Relaxed structures: P63/mmc AuSn(0001) on Fdd2 Au2O3(110)

4 cells of AuSn(0001) on 2 of Au2O3(110), with [1-100] along [001]; the film is strained by +2.5% and −4.1% in the plane and +1.2% along its normal. The learned potential PET-MAD placed the film on the substrate, for up to three pairs of terminations. DFT then relaxed up to 6 Å on each side of the interface, with the rest of the substrate held and the rest of the film rigid, and the same atoms of each slab alone.

The interface (68 Au, 72 O and 20 Sn atoms), relaxed in r2SCAN+rVV10:
160
Lattice="7.6936 0 0 0 8.315 0 0 0 51.84" pbc="T T F"
O 0.167 3.611 6.628
O 4.013 3.611 6.628
Au 0.316 5.36 7.527
Au 4.163 5.36 7.527
O 3.359 1.013 7.77
O 7.206 1.013 7.77
Au 2.754 2.865 7.947
Au 6.601 2.865 7.947
O 2.236 5.011 7.992
O 6.083 5.011 7.992
O 0.481 6.811 9.013
O 4.327 6.811 9.013
Au 0.859 0.483 9.134
Au 4.706 0.483 9.134
O 1.38 2.389 9.395
O 5.227 2.389 9.395
Au 1.891 5.619 9.95
Au 5.737 5.619 9.95
O 2.157 0.024 10.579
O 6.004 0.024 10.579
O 3.134 4.237 10.589
O 6.98 4.237 10.589
Au 1.898 2.879 11.304
Au 5.745 2.879 11.304
O 1.437 6.025 11.852
O 5.284 6.025 11.852
O 0.482 1.623 12.125
O 4.329 1.623 12.125
Au 0.94 7.958 12.065
Au 4.787 7.958 12.065
O 2.405 3.504 13.17
O 6.252 3.504 13.17
Au 2.864 5.484 13.229
Au 6.711 5.484 13.229
O 3.367 7.418 13.467
O 7.214 7.418 13.467
Au 3.825 2.235 13.974
Au 7.672 2.235 13.974
O 1.222 0.893 14.686
O 5.069 0.893 14.686
O 0.26 5.05 14.686
O 4.107 5.05 14.686
Au 3.825 7.865 15.397
Au 7.672 7.865 15.397
O 3.367 2.683 15.905
O 7.214 2.683 15.905
Au 2.864 4.617 16.142
Au 6.711 4.617 16.142
O 2.405 6.597 16.201
O 6.252 6.597 16.201
O 0.482 0.162 17.247
O 4.329 0.162 17.247
Au 0.94 2.143 17.306
Au 4.787 2.143 17.306
O 1.444 4.077 17.543
O 5.29 4.077 17.543
Au 1.902 7.209 18.051
Au 5.749 7.209 18.051
O 2.184 1.709 18.762
O 6.031 1.709 18.762
O 3.146 5.867 18.762
O 6.992 5.867 18.762
Au 1.902 4.524 19.473
Au 5.749 4.524 19.473
O 1.444 7.656 19.981
O 5.29 7.656 19.981
Au 0.94 1.275 20.218
Au 4.787 1.275 20.218
O 0.482 3.256 20.278
O 4.329 3.256 20.278
O 2.405 5.136 21.323
O 6.252 5.136 21.323
Au 2.864 7.116 21.383
Au 6.711 7.116 21.383
O 3.367 0.735 21.62
O 7.214 0.735 21.62
Au 3.825 3.868 22.128
Au 7.672 3.868 22.128
O 1.222 2.525 22.839
O 5.069 2.525 22.839
O 0.26 6.683 22.839
O 4.107 6.683 22.839
Au 3.825 1.183 23.55
Au 7.672 1.183 23.55
O 3.367 4.315 24.058
O 7.214 4.315 24.058
Au 2.864 6.249 24.295
Au 6.711 6.249 24.295
O 2.405 8.229 24.355
O 6.252 8.229 24.355
O 0.48 1.81 25.381
O 4.313 1.805 25.387
Au 0.944 3.79 25.447
Au 4.786 3.774 25.452
O 1.472 5.704 25.72
O 5.302 5.7 25.699
Au 1.875 0.531 26.194
Au 5.713 0.535 26.199
O 6.043 3.34 26.887
O 2.201 3.375 26.878
O 6.947 7.534 26.947
O 3.083 7.518 26.967
Au 5.743 6.14 27.617
Au 1.845 6.178 27.684
O 1.393 1.006 28.067
O 5.242 0.988 28.08
Au 1.033 2.922 28.362
Au 4.857 2.898 28.366
O 0.555 4.845 28.538
O 4.479 4.841 28.576
O 6.114 6.783 29.482
O 2.099 6.858 29.533
Au 2.82 0.393 29.638
Au 6.844 0.354 29.681
O 7.613 2.22 29.932
O 3.55 2.346 29.879
Au 7.515 5.678 30.445
Au 4.09 5.65 30.509
O 1.042 4.449 31.556
Sn 4.22 2.327 31.783
O 5.897 3.374 31.814
Sn 0.054 2.702 31.866
Au 4.054 7.979 31.881
Sn 6.715 7.511 32.214
Sn 2.559 5.453 32.559
Au 0.268 1.17 33.984
Au 3.875 3.639 34.067
Au 0.517 6.389 34.21
Sn 2.673 8.168 34.359
Sn 5.525 5.684 35.217
Sn 5.477 1.465 35.318
Sn 1.47 3.503 35.322
Au 4.165 7.649 36.612
Au 0.26 1.393 36.735
Au 4.19 3.514 36.757
Au 0.225 5.487 36.761
Sn 2.742 1.38 38.125
Sn 6.589 3.459 38.125
Sn 2.742 5.537 38.125
Sn 6.589 7.616 38.125
Au 0.246 1.38 39.539
Au 4.093 3.458 39.539
Au 0.246 5.537 39.539
Au 4.093 7.616 39.539
Sn 5.442 1.381 40.986
Sn 1.595 3.46 40.986
Sn 5.442 5.538 40.986
Sn 1.595 7.617 40.986
Au 0.23 1.384 42.361
Au 4.077 3.463 42.361
Au 0.23 5.542 42.361
Au 4.077 7.62 42.361
Sn 2.759 1.376 44.006
Sn 6.606 3.455 44.006
Sn 2.759 5.534 44.006
Sn 6.606 7.613 44.006
Au 0.279 1.374 45.198
Au 4.125 3.453 45.198
Au 0.279 5.531 45.198
Au 4.125 7.61 45.198

The strained slab of P63/mmc AuSn(0001) alone (20 Au and 20 Sn atoms), relaxed in r2SCAN+rVV10:
40
Lattice="7.6936 0 0 0 8.315 0 0 0 25.92" pbc="T T F"
Sn 2.7 1.38 6.634
Sn 6.547 3.458 6.634
Sn 2.7 5.537 6.635
Sn 6.547 7.616 6.634
Au 0.212 1.38 7.933
Au 4.059 3.458 7.934
Au 0.212 5.537 7.933
Au 4.059 7.616 7.933
Sn 5.453 1.379 9.339
Sn 1.606 3.458 9.339
Sn 5.453 5.537 9.339
Sn 1.606 7.616 9.339
Au 0.257 1.379 10.795
Au 4.104 3.458 10.795
Au 0.257 5.536 10.795
Au 4.104 7.615 10.795
Sn 2.726 1.378 12.204
Sn 6.573 3.457 12.204
Sn 2.726 5.536 12.204
Sn 6.573 7.614 12.204
Au 0.23 1.378 13.617
Au 4.077 3.457 13.617
Au 0.23 5.535 13.617
Au 4.077 7.614 13.617
Sn 5.426 1.379 15.064
Sn 1.579 3.458 15.064
Sn 5.426 5.537 15.064
Sn 1.579 7.615 15.064
Au 0.214 1.382 16.44
Au 4.061 3.461 16.44
Au 0.214 5.54 16.44
Au 4.061 7.619 16.44
Sn 2.743 1.375 18.085
Sn 6.59 3.453 18.085
Sn 2.743 5.532 18.085
Sn 6.59 7.611 18.085
Au 0.262 1.372 19.276
Au 4.109 3.451 19.276
Au 0.262 5.53 19.276
Au 4.109 7.608 19.276

The interface (68 Au, 72 O and 20 Sn atoms), relaxed in r2SCAN+rVV10:
160
Lattice="7.6936 0 0 0 8.315 0 0 0 51.2" pbc="T T F"
O 0.167 3.611 6.818
O 4.013 3.611 6.818
Au 0.316 5.36 7.718
Au 4.163 5.36 7.718
O 3.359 1.013 7.96
O 7.206 1.013 7.96
Au 2.754 2.865 8.137
Au 6.601 2.865 8.137
O 2.236 5.011 8.182
O 6.083 5.011 8.182
O 0.481 6.811 9.203
O 4.327 6.811 9.203
Au 0.859 0.483 9.324
Au 4.706 0.483 9.324
O 1.38 2.389 9.585
O 5.227 2.389 9.585
Au 1.891 5.619 10.14
Au 5.737 5.619 10.14
O 2.157 0.024 10.769
O 6.004 0.024 10.769
O 3.134 4.237 10.779
O 6.98 4.237 10.779
Au 1.898 2.879 11.494
Au 5.745 2.879 11.494
O 1.437 6.025 12.042
O 5.284 6.025 12.042
O 0.482 1.623 12.315
O 4.329 1.623 12.315
Au 0.94 7.958 12.255
Au 4.787 7.958 12.255
O 2.405 3.504 13.36
O 6.252 3.504 13.36
Au 2.864 5.484 13.419
Au 6.711 5.484 13.419
O 3.367 7.418 13.657
O 7.214 7.418 13.657
Au 3.825 2.235 14.165
Au 7.672 2.235 14.165
O 1.222 0.893 14.876
O 5.069 0.893 14.876
O 0.26 5.05 14.876
O 4.107 5.05 14.876
Au 3.825 7.865 15.587
Au 7.672 7.865 15.587
O 3.367 2.683 16.095
O 7.214 2.683 16.095
Au 2.864 4.617 16.332
Au 6.711 4.617 16.332
O 2.405 6.597 16.391
O 6.252 6.597 16.391
O 0.482 0.162 17.436
O 4.329 0.162 17.436
Au 0.94 2.143 17.496
Au 4.787 2.143 17.496
O 1.444 4.077 17.733
O 5.29 4.077 17.733
Au 1.902 7.209 18.241
Au 5.749 7.209 18.241
O 2.184 1.709 18.952
O 6.031 1.709 18.952
O 3.146 5.867 18.952
O 6.992 5.867 18.952
Au 1.902 4.524 19.663
Au 5.749 4.524 19.663
O 1.444 7.656 20.171
O 5.29 7.656 20.171
Au 0.94 1.275 20.408
Au 4.787 1.275 20.408
O 0.482 3.256 20.468
O 4.329 3.256 20.468
O 2.405 5.136 21.513
O 6.252 5.136 21.513
Au 2.864 7.116 21.573
Au 6.711 7.116 21.573
O 3.367 0.735 21.81
O 7.214 0.735 21.81
Au 3.825 3.868 22.318
Au 7.672 3.868 22.318
O 1.222 2.525 23.029
O 5.069 2.525 23.029
O 0.26 6.683 23.029
O 4.107 6.683 23.029
Au 3.825 1.183 23.74
Au 7.672 1.183 23.74
O 3.367 4.315 24.248
O 7.214 4.315 24.248
Au 2.864 6.249 24.485
Au 6.711 6.249 24.485
O 2.405 8.229 24.544
O 6.252 8.229 24.544
O 0.483 1.799 25.567
O 4.316 1.794 25.578
Au 0.954 3.783 25.599
Au 4.786 3.768 25.656
O 1.448 5.718 25.883
O 5.318 5.692 25.92
Au 1.873 0.506 26.388
Au 5.703 0.513 26.403
O 2.228 3.333 26.998
O 6.005 3.305 27.119
O 3.119 7.516 27.167
O 6.947 7.523 27.165
Au 1.928 6.095 27.821
Au 5.763 6.128 27.861
O 1.368 0.97 28.24
O 5.189 0.95 28.301
Au 0.974 2.897 28.427
Au 4.777 2.867 28.573
O 0.533 4.836 28.572
O 4.425 4.828 28.694
O 2.425 6.562 29.724
O 6.198 6.765 29.745
Au 3.033 0.169 29.842
Au 6.843 0.385 29.802
O 7.534 2.313 30.037
O 3.53 2.191 30.151
Au 7.617 5.551 30.586
Au 3.909 5.498 30.659
Sn 1.585 2.306 31.198
O 1.346 4.319 31.341
O 5.402 4.408 31.423
Au 4.993 1.445 31.747
Au 0.728 8.132 31.848
Au 3.497 7.534 32.569
Sn 2.396 5.106 32.978
Sn 5.683 3.677 33.26
Au 7.474 6.031 33.37
Sn 6.131 0.05 33.635
Au 2.986 2.412 33.596
Au 1.595 0.067 34.454
Au 0.549 3.599 34.555
Au 4.772 5.959 34.621
Sn 7.291 1.53 35.943
Sn 3.579 3.718 36.014
Sn 7.484 5.92 36.161
Sn 3.658 8.072 36.151
Au 4.997 1.773 37.399
Au 1.15 3.852 37.399
Au 4.997 5.93 37.399
Au 1.15 8.009 37.399
Sn 2.499 1.774 38.813
Sn 6.346 3.853 38.813
Sn 2.499 5.931 38.813
Sn 6.346 8.01 38.813
Au 4.987 1.774 40.229
Au 1.14 3.852 40.229
Au 4.987 5.931 40.229
Au 1.14 8.01 40.229
Sn 7.489 1.773 41.672
Sn 3.643 3.851 41.672
Sn 7.489 5.93 41.672
Sn 3.643 8.009 41.672
Au 5.018 1.772 43.132
Au 1.171 3.851 43.132
Au 5.018 5.93 43.132
Au 1.171 8.009 43.132
Sn 2.525 1.772 44.369
Sn 6.372 3.851 44.369
Sn 2.525 5.929 44.369
Sn 6.372 8.008 44.369

The strained slab of P63/mmc AuSn(0001) alone (20 Au and 20 Sn atoms), relaxed in r2SCAN+rVV10:
40
Lattice="7.6936 0 0 0 8.315 0 0 0 26.88" pbc="T T F"
Au 6.313 3.681 6.864
Sn 3.61 7.846 7.839
Sn 3.988 3.69 8.172
Sn 7.45 1.732 8.353
Sn 7.442 5.636 8.351
Au 2.415 1.64 8.947
Au 2.408 5.738 8.939
Au 6.066 7.844 9.022
Au 5 1.857 10.112
Au 0.867 3.688 10.136
Au 4.989 5.523 10.115
Au 1.045 7.846 10.193
Sn 7.375 1.615 11.638
Sn 3.501 3.685 11.598
Sn 7.375 5.76 11.635
Sn 3.561 7.845 11.603
Au 4.915 1.608 13.006
Au 1.069 3.687 13.006
Au 4.915 5.765 13.006
Au 1.069 7.844 13.006
Sn 2.417 1.609 14.42
Sn 6.264 3.688 14.42
Sn 2.417 5.766 14.42
Sn 6.264 7.845 14.42
Au 4.905 1.609 15.836
Au 1.058 3.687 15.836
Au 4.905 5.766 15.836
Au 1.058 7.845 15.836
Sn 7.408 1.608 17.279
Sn 3.561 3.686 17.279
Sn 7.408 5.765 17.279
Sn 3.561 7.844 17.279
Au 4.936 1.608 18.738
Au 1.09 3.686 18.738
Au 4.936 5.765 18.738
Au 1.09 7.844 18.738
Sn 2.443 1.607 19.975
Sn 6.29 3.686 19.975
Sn 2.443 5.764 19.975
Sn 6.29 7.843 19.975
